Relaxed structures: amorphous Sb36Ge30Te34

A learned potential made each cell by melting and quenching, and DFT then relaxed it at 0 K.

A cell of the glass, with its volume free (30 Ge, 36 Sb and 34 Te atoms), relaxed in r2SCAN+rVV10:
100
Lattice="14.6121 0 0 0 14.6121 0 0 0 14.6121" pbc="T T T"
Sb 9.934 2.706 0.158
Ge 7.85 12.894 0.448
Te 6.155 0.563 0.821
Ge 11.888 7.075 0.753
Sb 6.176 8.095 0.825
Sb 2.346 10.459 0.784
Te 14.263 4.124 0.887
Ge 3.234 0.694 1.225
Sb 11.683 0.433 1.317
Te 9.894 8.691 1.424
Sb 0.156 0.151 1.554
Ge 6.001 3.219 1.641
Ge 13.938 8.353 1.621
Te 3.677 5.498 1.83
Ge 13.141 10.742 1.974
Te 6.283 11.383 1.969
Te 11.094 4.97 2.186
Sb 9.945 12.85 2.167
Sb 3.151 12.484 2.897
Sb 8.52 5.925 2.974
Sb 3.435 8.084 3.104
Te 3.33 2.203 3.517
Te 7.95 3.165 3.509
Sb 0.291 12.321 3.454
Sb 0.664 7.525 3.818
Te 11.698 1.72 3.902
Sb 0.144 1.998 3.906
Te 11.389 10.388 4.197
Te 7.914 14.124 4.663
Ge 0.777 10.042 4.818
Sb 12.027 7.638 5.017
Te 7.325 9.795 5.077
Sb 3.483 14.45 5.114
Te 3.303 10.744 5.227
Ge 9.509 6.659 5.401
Ge 3.932 7.099 5.582
Sb 0.61 14.34 5.645
Ge 10.292 0.223 5.746
Te 5.878 5.362 5.857
Te 12.751 4.26 6.168
Ge 7.957 12.034 6.288
Sb 12.186 12.462 6.325
Te 1.957 5.494 6.401
Ge 10.214 4.634 6.653
Ge 9.357 2.312 6.921
Ge 4.883 1.776 6.978
Ge 8.252 8.16 6.979
Sb 14.051 10.364 7.115
Ge 3.976 4.117 7.357
Ge 12.304 8.346 7.58
Sb 4.433 8.782 7.629
Ge 9.984 11.76 7.716
Te 5.911 12.329 7.924
Te 0.889 2.477 8.048
Ge 10.102 9.34 8.16
Te 7.137 2.744 8.267
Sb 1.21 12.143 8.507
Sb 6.383 6.874 8.615
Sb 1.798 8.104 8.596
Ge 13.18 3.642 8.789
Ge 12.951 6.293 8.889
Te 10.972 1.704 9.029
Te 13.469 13.731 8.981
Te 10.24 5.749 9.054
Te 3.737 0.621 9.182
Sb 6.438 14.442 9.819
Sb 9.408 13.144 9.903
Te 4.398 4.757 9.969
Ge 7.387 11.121 10.509
Te 1.852 10.233 10.598
Sb 2.022 2.709 10.655
Ge 2.589 6.588 10.657
Te 10.217 9.043 10.841
Sb 11.979 12.008 10.751
Sb 9.581 3.322 10.941
Te 6.009 8.421 11.203
Sb 12.935 7.534 11.328
Te 0.495 5.191 11.492
Sb 14.396 1.106 11.814
Te 5.49 12.684 11.783
Ge 8.927 6.852 12.147
Te 1.818 13.773 12.139
Ge 3.476 8.267 12.293
Te 9.011 0.833 12.643
Sb 11.845 3.677 12.765
Ge 6.424 1.73 12.914
Sb 13.632 10.07 12.889
Ge 11.286 6.304 13.044
Sb 8.646 11.172 13.031
Te 12.176 13.604 13.104
Sb 4.82 6.276 13.714
Te 3.188 2.718 13.938
Ge 8.275 8.587 13.88
Te 7.372 4.191 13.992
Sb 0.995 8.228 14.127
Ge 0.568 2.008 14.247
Sb 4.945 10.384 14.191
Sb 0.391 12.33 14.164
Ge 1.816 5.292 14.264
Sb 11.198 11.181 14.61

A cell of the glass, with its volume free (30 Ge, 36 Sb and 34 Te atoms), relaxed in r2SCAN+rVV10:
100
Lattice="14.6595 0 0 0 14.6595 0 0 0 14.6595" pbc="T T T"
Ge 2.376 8.636 0.241
Te 4.498 4.171 0.264
Sb 11.294 2.977 0.466
Sb 11.101 5.926 0.467
Te 7.147 12.282 0.608
Ge 10.998 12.306 0.624
Te 4.146 10.654 0.74
Ge 7.895 6.526 0.812
Te 10.997 9.619 0.836
Ge 5.362 6.554 1.024
Sb 4.098 0.103 1.248
Ge 0.69 4.819 1.547
Te 0.025 10.403 1.657
Ge 1.068 12.789 1.753
Te 8.39 4.118 1.955
Sb 9.88 0.539 2.422
Te 2.1 1.804 2.394
Te 7.975 8.576 2.592
Sb 14.114 0.105 2.659
Sb 13.284 3.678 2.924
Te 3.794 7.683 2.899
Sb 3.448 12.459 2.945
Ge 11.729 5.882 3.065
Te 11.64 13.004 3.166
Sb 7.687 13.437 3.181
Te 6.119 1.235 3.346
Ge 2.246 5.598 3.387
Sb 13.55 7.79 3.536
Ge 4.006 3.79 3.891
Ge 7.985 7.268 4.799
Te 1.349 10.147 4.79
Ge 10.048 5.827 4.906
Te 6.155 10.744 4.852
Sb 8.595 3.553 4.992
Ge 0.535 6.256 5.049
Sb 6.173 5.271 5.235
Sb 11.78 9.154 5.329
Sb 0.649 14.437 5.288
Sb 4.363 14.518 5.29
Te 11.527 1.625 5.729
Sb 13.703 4.13 5.731
Ge 3.142 3.259 6.202
Te 8.513 14.369 6.158
Ge 6.293 12.931 6.308
Ge 0.877 2.278 6.351
Ge 13.917 10.506 6.365
Sb 3.171 9.13 6.695
Sb 7.67 9.232 6.65
Ge 13.581 12.972 6.729
Sb 11.684 6.634 6.877
Ge 1.623 7.01 7.114
Sb 10.845 13.134 7.264
Sb 4.857 1.679 7.501
Sb 2.832 12.778 7.564
Ge 3.085 5.162 7.794
Te 8.764 3.436 8.119
Sb 5.728 5.599 8.1
Ge 11.127 2.209 8.218
Ge 5.711 8.296 8.399
Sb 10.651 10.415 8.359
Sb 9.237 6.31 8.518
Ge 14.523 9.897 8.679
Te 5.432 12.295 8.701
Ge 2.248 10.441 8.82
Ge 2.917 0.408 8.907
Sb 0.67 1.886 9.03
Te 14.623 7.353 9.104
Te 12.714 4.052 9.262
Sb 13.813 13.613 9.386
Sb 11.053 14.598 9.749
Ge 2.245 3.978 9.811
Sb 8.297 11.034 9.898
Te 7.567 0.835 10.025
Sb 12.739 11.052 10.297
Sb 4.111 9.414 10.363
Te 7.551 8.349 10.483
Te 4.611 3.038 10.582
Sb 10.659 5.36 10.893
Te 11.769 7.959 11.371
Sb 3.512 0.596 11.488
Sb 6.047 13.914 11.835
Te 1.568 5.324 11.993
Ge 8.086 2.478 12.059
Te 7.531 5.016 12.149
Te 9.711 11.466 12.277
Te 10.651 2.131 12.418
Ge 4.655 5.313 12.45
Te 1.508 10.013 12.409
Ge 13.587 4.726 12.476
Ge 3.426 11.848 13.001
Sb 9.632 8.756 13.116
Te 4.809 7.982 13.497
Te 13.814 2.315 13.737
Sb 13.543 10.371 13.707
Te 13.016 13.161 13.764
Te 6.65 1.271 13.895
Te 1.828 13.772 14.096
Sb 9.105 14.105 14.388
Ge 1.776 3.243 14.53
Te 13.912 6.528 14.616

A cell of the glass, with its volume free (30 Ge, 36 Sb and 34 Te atoms), relaxed in r2SCAN+rVV10:
100
Lattice="14.7982 0 0 0 14.7982 0 0 0 14.7982" pbc="T T T"
Ge 14.129 4.291 0.026
Sb 6.574 11.808 0.051
Ge 4.936 1.762 0.421
Sb 8.806 6.392 0.39
Te 0.016 10.689 0.652
Sb 9.141 10.605 0.786
Te 12.477 2.321 0.868
Sb 3.79 13.076 0.98
Ge 2.806 2.748 1.103
Te 3.443 9.097 1.089
Sb 8.123 14.215 1.734
Sb 11.868 6.691 1.918
Ge 8.992 4.096 1.973
Te 1.02 13.973 2.028
Ge 5.545 0.054 2.085
Ge 0.372 5.141 2.173
Sb 5.151 7.202 2.229
Sb 2.999 5.072 2.332
Te 7.894 8.367 2.307
Sb 11.72 13.16 2.802
Ge 1.62 1.51 2.891
Te 6.509 4.078 2.98
Sb 11.04 9.252 3.019
Te 14.309 7.361 3.183
Sb 13.429 10.907 3.434
Ge 12.381 2.883 3.457
Sb 8.975 11.992 3.458
Sb 9.235 1.337 3.577
Te 5.393 11.277 3.619
Ge 14.756 3.213 3.671
Sb 2.464 11.189 3.739
Sb 10.886 5.054 4.123
Ge 5.34 0.577 4.461
Ge 3.121 1.595 4.827
Ge 4.661 7.702 4.841
Ge 3.019 4.095 4.895
Te 2.233 8.634 5.033
Sb 7.146 2.358 5.24
Ge 12.164 1.112 5.274
Ge 5.371 13.149 5.526
Te 14.26 14.258 5.48
Sb 9.995 14.225 5.63
Ge 11.059 8.804 5.709
Te 0.654 4.133 6.003
Sb 12.665 6.592 5.985
Te 8.642 7.455 5.995
Ge 3.024 12.619 5.984
Sb 6.316 9.395 6.126
Ge 12.52 10.982 6.282
Sb 4.635 5.544 6.402
Ge 2.362 0.085 6.7
Te 12.743 2.415 7.579
Sb 7.019 12.585 7.59
Te 8.215 0.404 7.67
Te 14.365 9.723 7.744
Sb 2.599 6.828 7.966
Ge 13.466 14.681 7.988
Te 7.193 4.524 8.25
Sb 3.065 11.246 8.253
Sb 4.427 0.873 8.427
Sb 9.87 3.269 8.372
Sb 11.702 12.655 8.424
Te 11.308 5.783 8.531
Sb 4.668 8.806 8.562
Sb 8.862 7.281 8.815
Ge 0.991 14.754 8.793
Te 10.16 9.888 8.891
Ge 4.84 13.112 9.083
Ge 13.789 11.403 9.664
Te 2.343 1.755 10.098
Ge 5.657 4.655 10.398
Sb 2.949 5.175 10.395
Sb 1.187 12.685 10.541
Te 6.667 10.124 10.837
Te 14.278 6.463 10.882
Ge 2.372 9.192 10.983
Sb 10.119 2.659 11.294
Ge 9.221 10.55 11.276
Ge 5.318 12.322 11.331
Te 6.292 2.319 11.441
Te 12.976 2.496 11.492
Te 9.565 13.13 11.547
Te 7.099 6.432 11.629
Te 12.823 10.135 11.839
Te 10.423 5.363 12.278
Te 3.238 7.078 12.483
Te 14.341 14.052 12.471
Ge 13.015 4.889 12.574
Sb 0.408 8.396 12.732
Sb 3.316 11.129 12.721
Sb 6.991 13.793 12.81
Te 9.594 8.682 13.122
Te 3.874 0.021 13.514
Te 1.445 3.188 13.716
Sb 5.426 9.428 13.699
Ge 13.425 11.962 13.7
Ge 6.538 3.129 13.927
Sb 6.152 5.782 14.184
Te 8.876 2.338 14.683
Te 11.207 13.021 14.779

A cell of the glass, with its volume free (30 Ge, 36 Sb and 34 Te atoms), relaxed in r2SCAN+rVV10:
100
Lattice="14.5768 0 0 0 14.5768 0 0 0 14.5768" pbc="T T T"
Ge 13.446 7.037 0.05
Sb 7.028 10.754 0.175
Ge 12.2 13.401 0.242
Sb 5.823 13.795 0.234
Te 11.113 5.594 0.253
Ge 0.791 5.477 0.374
Ge 2.845 6.86 0.423
Te 9.589 13.606 0.409
Sb 1.916 14.08 0.463
Te 13.748 2.249 0.64
Ge 2.923 1.997 0.73
Sb 10.237 9.999 0.735
Sb 9.713 1.815 0.999
Sb 0.405 10.102 0.964
Te 4.721 5.148 1.243
Ge 3.612 8.732 1.899
Sb 3.908 12.961 2.218
Sb 7.126 2.311 2.298
Sb 13.164 8.418 2.47
Te 12.908 14.148 2.645
Te 8.223 6.519 2.742
Ge 5.565 7.263 2.735
Ge 0.764 4.843 2.768
Ge 9.141 8.974 3.045
Te 7.005 10.532 3.018
Sb 2.983 3.317 3.087
Te 0.97 11.459 3.437
Sb 11.219 11.978 3.522
Te 7.177 14.285 3.458
Sb 13.143 3.659 3.793
Sb 0.85 7.299 3.934
Ge 2.716 9.468 4.215
Sb 4.303 0.335 4.301
Sb 11.67 6.155 4.363
Te 1.362 1.259 4.742
Sb 13.113 10.293 4.838
Te 9.543 2.845 4.884
Te 4.41 6.361 5.018
Sb 6.783 4.52 5.053
Te 10.254 9.216 5.378
Te 3.786 12.641 5.979
Sb 10.201 13.097 6.014
Te 12.64 0.002 6.076
Ge 6.444 12.273 6.128
Ge 14.108 4.156 6.254
Ge 10.267 4.923 6.331
Sb 13.767 6.861 6.256
Sb 2.11 3.462 6.374
Ge 8.186 1.09 6.486
Sb 6.661 9.597 6.466
Ge 0.306 12.87 6.643
Te 5.75 2.488 6.767
Te 8.083 6.222 6.904
Ge 4.9 7.751 7.373
Te 2.681 9.231 7.757
Ge 11.15 11.73 8.13
Ge 13.061 3.284 8.347
Te 13.674 10.903 8.255
Ge 13.003 0.755 8.597
Ge 10.73 3.993 8.575
Te 7.039 13.201 8.619
Te 11.298 7.833 8.783
Te 0.877 14.415 8.892
Sb 9.206 1.88 8.974
Sb 1.32 6.752 8.95
Ge 7.387 9.493 9.007
Te 4.611 14.56 8.994
Sb 2.457 2.729 9.122
Sb 3.902 5.357 9.108
Ge 9.833 9.908 9.294
Sb 6.942 3.566 9.425
Ge 3.494 11.358 9.357
Te 11.264 13.703 9.891
Te 6.861 7.169 10.122
Sb 0.13 4.179 10.178
Sb 10.232 5.704 10.601
Ge 14.002 12.21 10.705
Te 5.999 10.954 10.832
Sb 5.555 1.649 11.115
Ge 1.315 8.056 11.31
Te 1.735 10.679 11.389
Sb 11.437 1.873 11.682
Te 10.069 10.736 11.793
Te 3.861 4.852 11.923
Sb 13.294 7.745 11.995
Ge 5.504 8.501 11.981
Te 7.708 14.57 11.965
Ge 12.728 10.405 12.107
Sb 12.41 4.506 12.245
Te 7.996 4.206 12.26
Ge 3.344 7.301 12.613
Te 3.651 13.659 12.834
Ge 9.107 1.984 12.991
Sb 13.53 0.392 13.096
Sb 9.917 7.87 13.296
Sb 1.326 3.267 13.535
Te 7.074 7.826 14.079
Sb 5.517 2.024 14.515
Te 4.12 10.372 14.504
Ge 12.67 11.005 14.524

A cell of the glass, with its volume free (30 Ge, 36 Sb and 34 Te atoms), relaxed in r2SCAN+rVV10:
100
Lattice="14.7002 0 0 0 14.7002 0 0 0 14.7002" pbc="T T T"
Te 11.561 13.907 0.022
Te 9.322 2.91 0.134
Te 1.837 13.923 0.174
Sb 5.062 3.367 0.446
Sb 2.056 2.566 0.747
Ge 6.615 9.699 0.902
Te 13.764 2.591 1.103
Sb 14.035 14.473 1.413
Sb 8.641 5.188 1.731
Sb 5.077 11.739 1.689
Te 14.062 8.457 1.762
Sb 14.194 11.392 1.82
Sb 6.398 1.317 1.959
Sb 10.798 1.024 2.108
Sb 2.041 5.171 2.064
Te 11.422 5.514 2.181
Sb 4.92 5.689 2.228
Sb 10.089 11.579 2.152
Sb 11.313 8.332 2.522
Ge 2.513 13.952 2.875
Te 7.471 8.264 2.962
Sb 3.074 9.486 3.037
Te 8.759 13.961 2.989
Ge 4.579 0.509 3.703
Ge 12.278 11.637 3.687
Sb 1.409 11.648 3.937
Te 0.802 0.938 4.109
Ge 1.879 3.434 4.074
Te 8.106 3.432 4.069
Sb 1.007 7.586 4.069
Ge 5.984 11.683 4.29
Ge 5.691 4.353 4.489
Sb 8.43 10.501 4.487
Sb 11.992 14.178 4.822
Ge 4.013 2.589 4.919
Sb 11.751 9.454 5.174
Te 11.606 2.45 5.516
Te 4.49 9.866 5.511
Ge 5.667 13.847 5.491
Te 9.707 6.929 5.65
Sb 7.956 0.562 5.762
Ge 0.653 4.382 5.947
Sb 12.94 5.54 6.018
Te 2.584 6.13 6.407
Sb 14.086 8.291 6.372
Sb 9.849 13.206 6.5
Sb 14.309 13.483 6.504
Ge 7.896 8.67 6.649
Te 6.108 5.643 6.813
Sb 8.813 4.689 7.119
Ge 3.531 2.078 7.279
Ge 1.12 2.618 7.547
Ge 4.379 14.455 7.568
Te 2.479 12.671 8.002
Ge 14.119 0.952 8.086
Ge 11.927 2.108 8.079
Te 6.735 11.749 8.102
Te 12.916 11.771 8.307
Ge 10.189 0.3 8.52
Sb 7.789 1.557 8.523
Te 9.557 9.803 8.508
Ge 12.228 4.616 8.559
Ge 4.397 10.583 8.899
Sb 5.012 3.566 8.975
Sb 11.717 8.035 8.955
Ge 10.139 5.807 9.321
Sb 3.079 5.738 9.383
Ge 1.198 3.944 9.538
Sb 6.099 14.089 9.598
Te 5.815 7.982 9.819
Te 1.2 8.966 9.762
Ge 0.032 11.278 10.218
Ge 13.928 5.129 10.342
Ge 8.466 8.074 10.466
Ge 1.835 13.04 10.629
Te 10.595 13.413 10.567
Te 14.514 0.401 10.683
Ge 1.723 2.187 11.114
Te 4.254 1.671 11.23
Ge 14.501 7.385 11.297
Te 7.362 4.311 11.49
Te 4.297 11.639 11.509
Te 11.005 2.125 11.601
Sb 8.618 0.477 11.676
Sb 12.075 8.397 11.831
Te 8.137 10.464 11.834
Sb 10.112 4.813 11.876
Ge 5.654 9.455 11.987
Te 13.128 10.95 12.282
Te 3.11 5.423 12.58
Te 13.549 4.326 12.874
Ge 1.342 3.506 13.101
Ge 6.989 2.431 13.354
Te 8.045 6.959 13.66
Sb 1.006 7.027 13.76
Te 8.223 13.386 13.918
Sb 5.093 7.973 14.167
Te 2.449 9.41 14.219
Sb 9.004 9.535 14.367
Sb 5.619 14.121 14.608

A cell of the glass, with its volume free (30 Ge, 36 Sb and 34 Te atoms), relaxed in r2SCAN+rVV10:
100
Lattice="14.6193 0 0 0 14.6193 0 0 0 14.6193" pbc="T T T"
Sb 8.801 14.545 0.016
Te 7.043 2.256 0.089
Sb 4.427 12.474 0.096
Ge 12.069 5.307 0.487
Ge 5.463 10.024 0.501
Ge 10.88 1.663 0.68
Sb 13.938 12.279 0.691
Sb 0.31 9.506 1.037
Ge 4.525 2.4 1.132
Te 4.757 5.042 1.515
Sb 2.164 6.419 1.618
Sb 8.853 7.542 1.556
Sb 0.249 1.916 2.107
Sb 8.864 10.468 2.162
Te 1.966 14.247 2.161
Sb 8.075 3.656 2.47
Sb 5.603 13.386 2.538
Sb 2.575 10.47 2.582
Sb 12.023 13.292 2.716
Ge 6.366 9.708 2.773
Sb 8.473 13.743 2.791
Ge 11.718 4.837 2.878
Te 13.065 8.793 3.052
Sb 10.593 2.483 3.234
Ge 4.5 1.099 3.427
Ge 3.219 8.033 3.557
Ge 1.149 5.403 3.93
Sb 10.443 6.955 3.926
Sb 5.799 7.36 3.921
Ge 13.614 0.428 4.03
Te 7.191 1.581 4.167
Sb 2.508 3.215 4.53
Ge 13.554 4.559 4.457
Ge 1.051 13.778 4.637
Sb 5.472 11.403 4.687
Sb 9.577 10.046 4.878
Sb 1.033 11.108 4.889
Sb 12.106 11.447 4.954
Ge 1.531 7.376 5.285
Te 8.715 5.314 5.491
Ge 13.555 2.34 5.629
Te 4.874 4.323 5.657
Ge 13.954 8.599 5.665
Sb 8.131 12.304 5.889
Ge 4.764 14.55 6.14
Ge 3.194 11.697 6.341
Te 12.769 6.183 6.437
Te 10.873 13.657 6.509
Sb 5.786 8.902 6.684
Sb 1.2 2.571 7
Sb 2.238 14.264 6.996
Ge 5.129 2.207 7.251
Te 11.736 2.695 7.456
Te 2.179 6.44 7.693
Te 7.646 2.829 7.841
Ge 8.535 6.482 7.896
Ge 3.845 10.118 8.193
Ge 14.441 4.976 8.304
Te 9.86 8.706 8.312
Sb 7.705 10.639 8.265
Sb 5.851 6.472 8.358
Te 5.898 13.449 8.441
Te 14.404 10.005 8.47
Ge 11.405 11.82 8.499
Ge 1.969 8.709 9.041
Te 13.578 13.474 8.983
Sb 8.638 0.208 9.266
Ge 12.772 1.35 9.43
Te 3.865 2.991 9.455
Te 9.539 5.111 10.062
Sb 6.769 3.99 10.35
Te 12.996 6.31 10.442
Sb 4.628 11.632 10.397
Te 6.226 8.347 10.538
Te 9.62 12.287 10.595
Te 0.159 2.368 10.706
Te 10.635 1.684 10.917
Sb 12.938 10.037 10.932
Te 2.737 13.652 10.939
Ge 4.375 1.077 11.323
Ge 1.619 7.964 11.375
Sb 7.114 1.21 11.576
Sb 8.868 7.446 11.644
Te 3.049 5.754 11.691
Sb 13.977 12.627 11.734
Ge 12.917 3.949 11.977
Ge 13.972 7.931 12.43
Te 2.724 10.082 12.543
Sb 11.365 13.637 12.569
Ge 5.049 7.138 12.665
Sb 6.725 12.82 13.015
Te 7.199 5.767 13.337
Te 7.636 10.193 13.526
Te 3.098 1.793 13.593
Te 10.248 3.862 13.929
Te 14.401 4.936 14.039
Te 11.472 11.259 14.221
Te 11.07 7.638 14.358
Ge 3.757 8.415 14.361
Te 13.297 1.014 14.468
